Relaxed structures from a DFT study of interstitial Cl at the Cd core of the 30° Shockley partial in CdTe (F-43m)

They can include metastable forms and reference structures, such as a clean host or a free molecule. Learned potentials proposed many of the starting structures, and made any amorphous part.

The defect in the perfect supercell (Cd288ClTe288, net moment 1 μB), relaxed in r2SCAN:
577
Lattice="24.0947 -22.7167 0 24.0947 22.7167 0 0 0 18.5481" pbc="T T T"
Te 24.104 -19.861 0.001
Cd 26.78 -18.921 0.001
Te 18.74 -16.065 0.002
Te 26.776 -16.082 0
Cd 21.42 -15.13 0.001
Cd 29.452 -15.14 0.001
Te 13.379 -12.29 -0.001
Te 21.419 -12.292 0
Te 29.451 -12.3 -0.001
Cd 16.058 -11.351 -0.001
Cd 24.097 -11.354 -0.001
Cd 32.127 -11.358 0
Te 16.058 -8.513 -0.001
Cd 10.696 -7.57 -0.001
Cd 18.737 -7.574 -0.001
Cd 26.774 -7.568 -0.002
Cd 34.82 -7.576 0.022
Te 10.701 -4.732 -0.001
Te 18.739 -4.736 -0.001
Te 34.764 -4.734 0.015
Te 42.873 -4.675 0.027
Cd 13.38 -3.793 -0.001
Cd 21.417 -3.795 -0.001
Te 13.381 -0.955 -0.001
Te 21.422 -0.958 -0.002
Te 5.347 -0.947 -0.001
Te 45.533 -0.92 0.003
Cd 0.018 0.016 0.004
Cd 8.024 -0.008 -0.001
Cd 16.061 -0.017 0
Cd 32.127 0.01 0.001
Cd 40.157 0.043 -0.001
Te 8.021 2.831 -0.001
Te 16.062 2.82 0.001
Te 32.124 2.849 -0.001
Te 40.155 2.884 0.005
Cd 18.745 3.75 -0.001
Cd 10.699 3.761 -0.001
Cd 42.837 3.814 0.004
Te 10.688 6.599 0.001
Te 18.748 6.585 0.004
Te 34.796 6.648 -0.002
Cd 21.411 7.576 0
Cd 37.474 7.589 0
Cd 32.114 11.367 -0.002
Cd 21.453 18.954 0.024
Te 37.449 -0.83 0.054
Cd 16.089 11.11 0.083
Cd 37.374 -3.685 0.153
Te 16.073 13.923 0.17
Cd 22.754 -18.924 2.317
Te 22.754 -16.085 2.318
Te 30.782 -16.093 2.32
Cd 17.399 -15.128 2.321
Cd 25.432 -15.142 2.318
Te 17.398 -12.291 2.319
Te 25.433 -12.303 2.317
Te 33.457 -12.313 2.319
Cd 20.077 -11.353 2.319
Cd 28.109 -11.356 2.318
Cd 12.038 -11.349 2.317
Te 12.037 -8.511 2.317
Te 20.077 -8.515 2.317
Te 28.113 -8.517 2.315
Te 36.115 -8.545 2.34
Cd 14.717 -7.572 2.318
Cd 22.756 -7.576 2.316
Cd 30.791 -7.571 2.311
Cd 38.786 -7.615 2.343
Te 38.833 -4.764 2.311
Te 6.684 -4.729 2.317
Te 14.72 -4.734 2.317
Te 22.759 -4.738 2.315
Te 30.77 -4.731 2.322
Cd 9.362 -3.787 2.317
Cd 17.399 -3.795 2.317
Cd 25.432 -3.783 2.317
Cd 33.438 -3.776 2.338
Cd 41.505 -3.757 2.324
Te 17.402 -0.957 2.318
Te 1.342 -0.942 2.323
Te 9.364 -0.949 2.318
Te 25.433 -0.945 2.316
Te 33.456 -0.935 2.326
Te 41.486 -0.921 2.318
Cd 4.017 0.003 2.321
Cd 12.042 -0.011 2.318
Cd 20.081 -0.019 2.317
Cd 28.108 0.005 2.316
Cd 44.171 0.01 2.313
Te 4.015 2.842 2.321
Te 12.041 2.827 2.319
Te 20.085 2.817 2.319
Te 28.108 2.844 2.316
Te 36.126 2.906 2.337
Te 44.17 2.851 2.317
Cd 6.692 3.785 2.32
Cd 14.72 3.762 2.319
Cd 22.754 3.786 2.316
Cd 30.783 3.795 2.317
Cd 38.817 3.816 2.325
Te 14.721 6.599 2.318
Te 22.752 6.625 2.315
Te 30.78 6.634 2.316
Te 38.813 6.653 2.321
Cd 17.422 7.47 2.348
Cd 9.365 7.564 2.321
Cd 25.426 7.58 2.314
Cd 33.455 7.586 2.317
Te 25.42 10.418 2.312
Te 33.455 10.424 2.317
Cd 12.046 11.327 2.319
Cd 20.082 11.389 2.316
Cd 28.096 11.364 2.314
Te 20.037 14.223 2.272
Te 28.093 14.203 2.313
Cd 22.719 15.14 2.314
Cd 30.77 15.15 2.315
Te 22.772 17.984 2.334
Cd 25.443 18.934 2.324
Cd 36.107 0.082 2.375
Te 17.454 10.299 2.396
Te 24.089 -19.875 4.636
Cd 26.766 -18.931 4.636
Te 18.735 -16.085 4.636
Te 26.767 -16.091 4.637
Cd 21.413 -15.143 4.636
Cd 29.444 -15.146 4.638
Te 13.377 -12.29 4.638
Te 21.414 -12.304 4.636
Te 29.444 -12.306 4.636
Cd 16.056 -11.352 4.638
Cd 24.092 -11.361 4.636
Cd 32.121 -11.362 4.638
Te 16.057 -8.514 4.637
Te 24.094 -8.522 4.634
Te 32.111 -8.522 4.639
Cd 10.696 -7.568 4.635
Cd 18.736 -7.576 4.637
Cd 26.769 -7.572 4.632
Te 10.703 -4.73 4.635
Te 18.738 -4.738 4.636
Te 26.764 -4.733 4.637
Te 34.803 -4.732 4.636
Te 42.826 -4.733 4.639
Cd 5.353 -3.783 4.638
Cd 13.381 -3.791 4.635
Cd 21.417 -3.801 4.633
Cd 29.438 -3.782 4.643
Cd 37.488 -3.798 4.625
Te 13.383 -0.953 4.636
Te 21.423 -0.964 4.632
Te 37.476 -0.951 4.636
Te 5.353 -0.944 4.639
Te 29.439 -0.943 4.638
Te 45.503 -0.942 4.634
Cd 8.029 0 4.637
Cd 16.062 -0.015 4.636
Cd 24.093 0 4.634
Cd 32.112 0.01 4.641
Cd 40.148 0.014 4.64
Cd 48.181 0.001 4.636
Te 8.03 2.839 4.638
Te 16.064 2.822 4.637
Te 24.093 2.839 4.634
Te 32.115 2.85 4.64
Te 40.149 2.853 4.638
Cd 18.75 3.739 4.647
Cd 10.708 3.781 4.637
Cd 26.767 3.792 4.632
Cd 42.83 3.792 4.636
Te 10.709 6.621 4.637
Te 26.766 6.63 4.632
Te 34.79 6.655 4.644
Cd 13.389 7.558 4.636
Cd 21.421 7.577 4.635
Cd 29.44 7.581 4.633
Cd 37.471 7.59 4.639
Te 13.388 10.399 4.639
Te 21.416 10.416 4.633
Te 29.438 10.42 4.632
Cd 16.066 11.344 4.64
Cd 24.091 11.363 4.638
Cd 32.112 11.372 4.631
Te 16.067 14.184 4.649
Te 24.078 14.202 4.63
Te 32.111 14.209 4.633
Cd 18.749 15.138 4.622
Cd 26.755 15.146 4.633
Te 26.773 17.986 4.643
Cd 21.409 18.933 4.635
Cd 34.782 -7.571 4.652
Cd 34.782 3.821 4.66
Te 18.764 6.572 4.666
Cd 22.75 -18.93 6.954
Te 22.75 -16.09 6.954
Te 30.785 -16.091 6.954
Cd 17.395 -15.14 6.954
Cd 25.427 -15.146 6.954
Te 17.396 -12.301 6.954
Te 25.429 -12.307 6.954
Te 33.463 -12.308 6.954
Cd 20.074 -11.36 6.954
Cd 28.105 -11.36 6.954
Cd 12.036 -11.346 6.954
Te 12.036 -8.508 6.954
Te 20.077 -8.521 6.954
Te 28.099 -8.52 6.954
Te 36.14 -8.523 6.954
Cd 14.716 -7.571 6.954
Cd 22.755 -7.58 6.954
Cd 30.772 -7.569 6.954
Cd 38.821 -7.577 6.954
Te 6.692 -4.729 6.954
Te 14.72 -4.734 6.954
Te 22.753 -4.742 6.954
Te 30.788 -4.73 6.954
Te 38.815 -4.735 6.954
Cd 9.368 -3.784 6.954
Cd 17.398 -3.796 6.954
Cd 25.424 -3.786 6.954
Cd 33.465 -3.779 6.954
Cd 41.493 -3.783 6.954
Te 17.402 -0.959 6.954
Te 1.331 -0.944 6.954
Te 9.369 -0.945 6.954
Te 25.427 -0.947 6.954
Te 33.458 -0.94 6.954
Te 41.487 -0.942 6.954
Cd 4.008 0.001 6.954
Cd 12.046 -0.003 6.954
Cd 20.086 -0.036 6.954
Cd 28.1 0.007 6.954
Cd 36.14 -0.004 6.954
Cd 44.166 0.003 6.954
Te 4.011 2.841 6.954
Te 12.048 2.836 6.954
Te 20.098 2.799 6.954
Te 28.099 2.846 6.954
Te 36.134 2.841 6.954
Te 44.166 2.843 6.954
Cd 6.688 3.785 6.954
Cd 14.728 3.773 6.954
Cd 22.76 3.788 6.954
Cd 30.772 3.798 6.954
Cd 38.807 3.8 6.954
Te 14.728 6.613 6.954
Te 22.758 6.627 6.954
Te 30.775 6.637 6.954
Te 38.81 6.638 6.954
Cd 9.369 7.568 6.954
Cd 17.404 7.558 6.954
Cd 25.433 7.576 6.954
Cd 33.444 7.603 6.954
Te 17.408 10.395 6.954
Te 25.431 10.414 6.954
Te 33.449 10.437 6.954
Cd 12.046 11.353 6.954
Cd 20.081 11.358 6.954
Cd 28.105 11.365 6.954
Te 20.071 14.198 6.954
Te 28.095 14.203 6.954
Cd 22.748 15.145 6.954
Cd 30.772 15.149 6.954
Te 22.747 17.986 6.954
Cd 25.423 18.933 6.954
Cd 34.782 3.821 9.249
Te 18.764 6.572 9.243
Te 24.089 -19.875 9.273
Cd 26.766 -18.931 9.272
Te 18.735 -16.085 9.272
Te 26.767 -16.091 9.272
Cd 21.413 -15.143 9.272
Cd 29.444 -15.146 9.271
Te 13.377 -12.29 9.271
Te 21.414 -12.304 9.273
Te 29.444 -12.306 9.272
Cd 16.056 -11.352 9.27
Cd 24.092 -11.361 9.273
Cd 32.121 -11.362 9.271
Te 16.057 -8.514 9.272
Te 24.094 -8.522 9.274
Te 32.111 -8.522 9.27
Cd 10.696 -7.568 9.274
Cd 18.736 -7.576 9.272
Cd 26.769 -7.572 9.276
Cd 34.782 -7.571 9.256
Te 10.703 -4.73 9.274
Te 18.738 -4.738 9.273
Te 26.764 -4.733 9.271
Te 34.803 -4.732 9.272
Te 42.826 -4.733 9.27
Cd 5.353 -3.783 9.27
Cd 13.381 -3.791 9.273
Cd 21.417 -3.801 9.275
Cd 29.438 -3.782 9.265
Cd 37.488 -3.798 9.283
Te 13.383 -0.953 9.272
Te 21.423 -0.964 9.277
Te 37.476 -0.951 9.272
Te 5.353 -0.944 9.27
Te 29.439 -0.943 9.27
Te 45.503 -0.942 9.274
Cd 8.029 0 9.271
Cd 16.062 -0.015 9.272
Cd 24.093 0 9.274
Cd 32.112 0.01 9.267
Cd 40.148 0.014 9.268
Cd 48.181 0.001 9.273
Te 8.03 2.839 9.271
Te 16.064 2.822 9.271
Te 24.093 2.839 9.275
Te 32.115 2.85 9.269
Te 40.149 2.853 9.27
Cd 18.75 3.739 9.261
Cd 10.708 3.781 9.271
Cd 26.767 3.792 9.276
Cd 42.83 3.792 9.272
Te 10.709 6.621 9.272
Te 26.766 6.631 9.276
Te 34.79 6.655 9.265
Cd 13.389 7.558 9.272
Cd 21.421 7.577 9.274
Cd 29.44 7.581 9.275
Cd 37.471 7.59 9.269
Te 13.388 10.399 9.269
Te 21.416 10.416 9.276
Te 29.438 10.42 9.276
Cd 16.066 11.345 9.268
Cd 24.091 11.363 9.27
Cd 32.112 11.372 9.277
Te 16.067 14.184 9.259
Te 24.078 14.202 9.279
Te 32.111 14.209 9.275
Cd 18.749 15.138 9.286
Cd 26.755 15.146 9.275
Te 26.773 17.986 9.266
Cd 21.409 18.933 9.273
Cd 36.107 0.082 11.533
Te 17.454 10.299 11.512
Cd 22.754 -18.924 11.591
Te 22.754 -16.085 11.59
Te 30.782 -16.093 11.588
Cd 17.399 -15.128 11.588
Cd 25.432 -15.142 11.59
Te 17.398 -12.291 11.589
Te 25.433 -12.303 11.591
Te 33.457 -12.313 11.589
Cd 20.077 -11.353 11.59
Cd 28.109 -11.356 11.591
Cd 12.038 -11.349 11.591
Te 12.038 -8.511 11.591
Te 20.077 -8.515 11.591
Te 28.113 -8.517 11.594
Te 36.115 -8.545 11.568
Cd 14.717 -7.572 11.59
Cd 22.756 -7.576 11.592
Cd 30.791 -7.571 11.597
Cd 38.786 -7.615 11.566
Te 38.833 -4.763 11.597
Te 6.684 -4.729 11.592
Te 14.72 -4.734 11.591
Te 22.759 -4.738 11.593
Te 30.77 -4.731 11.586
Cd 9.362 -3.787 11.592
Cd 17.399 -3.795 11.591
Cd 25.432 -3.783 11.592
Cd 33.438 -3.776 11.57
Cd 41.505 -3.757 11.585
Te 17.402 -0.957 11.59
Te 1.342 -0.942 11.585
Te 9.364 -0.949 11.59
Te 25.433 -0.945 11.593
Te 33.456 -0.935 11.582
Te 41.486 -0.921 11.59
Cd 4.017 0.003 11.588
Cd 12.043 -0.011 11.59
Cd 20.081 -0.019 11.592
Cd 28.108 0.005 11.593
Cd 44.171 0.01 11.595
Te 4.015 2.842 11.588
Te 12.041 2.827 11.589
Te 20.085 2.817 11.59
Te 28.108 2.844 11.593
Te 36.126 2.906 11.571
Te 44.17 2.851 11.591
Cd 6.692 3.785 11.588
Cd 14.72 3.762 11.589
Cd 22.754 3.786 11.592
Cd 30.783 3.795 11.591
Cd 38.817 3.816 11.584
Te 14.721 6.599 11.59
Te 22.753 6.625 11.593
Te 30.78 6.634 11.592
Te 38.813 6.653 11.587
Cd 17.422 7.47 11.56
Cd 9.365 7.564 11.588
Cd 25.427 7.58 11.594
Cd 33.455 7.586 11.591
Te 25.42 10.418 11.596
Te 33.455 10.424 11.592
Cd 12.046 11.327 11.589
Cd 20.082 11.389 11.592
Cd 28.096 11.364 11.594
Te 20.037 14.223 11.637
Te 28.093 14.203 11.595
Cd 22.719 15.14 11.594
Cd 30.77 15.15 11.594
Te 22.772 17.984 11.574
Cd 25.443 18.934 11.584
Te 16.073 13.923 13.738
Cd 37.374 -3.685 13.755
Cd 16.088 11.11 13.825
Te 24.104 -19.861 13.907
Cd 26.78 -18.921 13.907
Te 18.74 -16.065 13.907
Te 26.776 -16.082 13.908
Cd 21.42 -15.13 13.907
Cd 29.452 -15.14 13.908
Te 13.379 -12.29 13.909
Te 21.419 -12.292 13.909
Te 29.451 -12.3 13.909
Cd 16.058 -11.351 13.909
Cd 24.097 -11.354 13.909
Cd 32.128 -11.358 13.908
Te 16.058 -8.513 13.909
Te 24.098 -8.515 13.91
Te 32.139 -8.516 13.915
Cd 10.696 -7.57 13.91
Cd 18.737 -7.574 13.91
Cd 26.774 -7.568 13.91
Cd 34.82 -7.576 13.886
Te 10.701 -4.732 13.909
Te 18.739 -4.736 13.91
Te 26.771 -4.728 13.911
Te 34.764 -4.734 13.893
Te 42.873 -4.675 13.881
Cd 5.345 -3.786 13.911
Cd 13.38 -3.793 13.909
Cd 21.417 -3.795 13.91
Cd 29.445 -3.778 13.911
Te 13.381 -0.955 13.909
Te 21.422 -0.958 13.91
Te 5.347 -0.947 13.909
Te 29.451 -0.94 13.91
Te 45.533 -0.92 13.905
Te 37.449 -0.83 13.854
Cd 0.018 0.016 13.904
Cd 8.024 -0.008 13.91
Cd 16.061 -0.017 13.909
Cd 24.094 0.001 13.911
Cd 32.127 0.01 13.907
Cd 40.158 0.043 13.909
Te 8.02 2.831 13.909
Te 16.062 2.82 13.907
Te 24.093 2.84 13.911
Te 32.124 2.849 13.909
Te 40.155 2.884 13.904
Cd 18.745 3.75 13.91
Cd 10.699 3.761 13.91
Cd 26.768 3.791 13.91
Cd 34.795 3.81 13.911
Cd 42.837 3.814 13.905
Te 10.688 6.599 13.908
Te 18.748 6.585 13.905
Te 26.765 6.63 13.911
Te 34.796 6.648 13.91
Cd 13.367 7.519 13.913
Cd 21.411 7.576 13.909
Cd 29.441 7.579 13.911
Cd 37.474 7.589 13.908
Te 13.359 10.356 13.911
Te 21.4 10.415 13.914
Te 29.438 10.417 13.911
Cd 24.076 11.366 13.914
Cd 32.114 11.367 13.91
Te 24.066 14.205 13.916
Te 32.113 14.205 13.91
Cd 26.745 15.146 13.912
Te 26.764 17.986 13.911
Cd 21.453 18.954 13.885
Cd 18.613 15.193 13.968
Cd 22.797 -18.882 16.228
Te 22.771 -16.05 16.228
Te 30.783 -16.091 16.228
Cd 17.401 -15.128 16.228
Cd 25.451 -15.123 16.228
Te 17.399 -12.29 16.228
Te 25.442 -12.287 16.228
Te 33.46 -12.313 16.228
Cd 20.079 -11.352 16.228
Cd 12.039 -11.349 16.228
Cd 28.119 -11.347 16.228
Te 12.038 -8.511 16.228
Te 20.078 -8.514 16.228
Te 28.118 -8.509 16.228
Te 36.159 -8.511 16.228
Cd 38.95 -8.267 16.228
Cd 14.717 -7.572 16.228
Cd 22.757 -7.573 16.228
Cd 30.793 -7.562 16.228
Cl 40.464 -6.212 16.228
Te 6.685 -4.731 16.228
Te 14.72 -4.734 16.228
Te 22.758 -4.735 16.228
Te 30.789 -4.723 16.228
Cd 9.362 -3.79 16.228
Cd 17.399 -3.794 16.228
Cd 25.431 -3.783 16.228
Cd 33.462 -3.764 16.228
Te 38.721 -3.779 16.228
Cd 41.664 -3.601 16.228
Te 9.363 -0.951 16.228
Te 17.401 -0.957 16.228
Te 1.339 -0.941 16.228
Te 25.435 -0.944 16.228
Te 33.472 -0.93 16.228
Te 41.58 -0.764 16.228
Cd 4.014 0.003 16.228
Cd 12.042 -0.014 16.228
Cd 20.081 -0.02 16.228
Cd 28.11 0.006 16.228
Cd 36.145 0.035 16.228
Cd 44.266 0.107 16.228
Te 4.014 2.843 16.228
Te 12.041 2.823 16.228
Te 20.085 2.816 16.228
Te 28.108 2.845 16.228
Te 36.139 2.875 16.228
Te 44.208 2.93 16.228
Cd 6.69 3.786 16.228
Cd 14.722 3.755 16.228
Cd 22.754 3.788 16.228
Cd 30.784 3.794 16.228
Cd 38.819 3.816 16.228
Te 14.722 6.592 16.228
Te 22.748 6.627 16.228
Te 30.782 6.633 16.228
Te 38.816 6.653 16.228
Cd 17.411 7.511 16.228
Cd 9.367 7.562 16.228
Cd 25.424 7.577 16.228
Cd 33.455 7.589 16.228
Te 17.398 10.341 16.228
Te 25.42 10.416 16.228
Te 33.455 10.426 16.228
Cd 12.038 11.351 16.228
Cd 20.052 11.368 16.228
Cd 28.096 11.363 16.228
Te 20.027 14.208 16.228
Te 28.092 14.202 16.228
Cd 30.77 15.146 16.228
Cd 22.708 15.155 16.228
Te 22.748 17.997 16.228
Cd 25.424 18.933 16.228
Te 24.098 -8.515 18.546
Te 32.139 -8.516 18.541
Te 26.771 -4.729 18.546
Cd 5.345 -3.786 18.546
Cd 29.445 -3.778 18.546
Te 29.451 -0.94 18.546
Cd 24.094 0.002 18.546
Te 24.093 2.84 18.546
Cd 26.768 3.791 18.546
Cd 34.795 3.81 18.546
Te 26.765 6.63 18.545
Cd 13.367 7.519 18.544
Cd 29.441 7.579 18.545
Te 13.359 10.356 18.545
Te 21.4 10.415 18.543
Te 29.438 10.417 18.545
Cd 24.076 11.366 18.542
Te 24.066 14.205 18.54
Te 32.113 14.205 18.546
Cd 26.745 15.146 18.544
Cd 18.613 15.193 18.488
Te 26.764 17.986 18.546
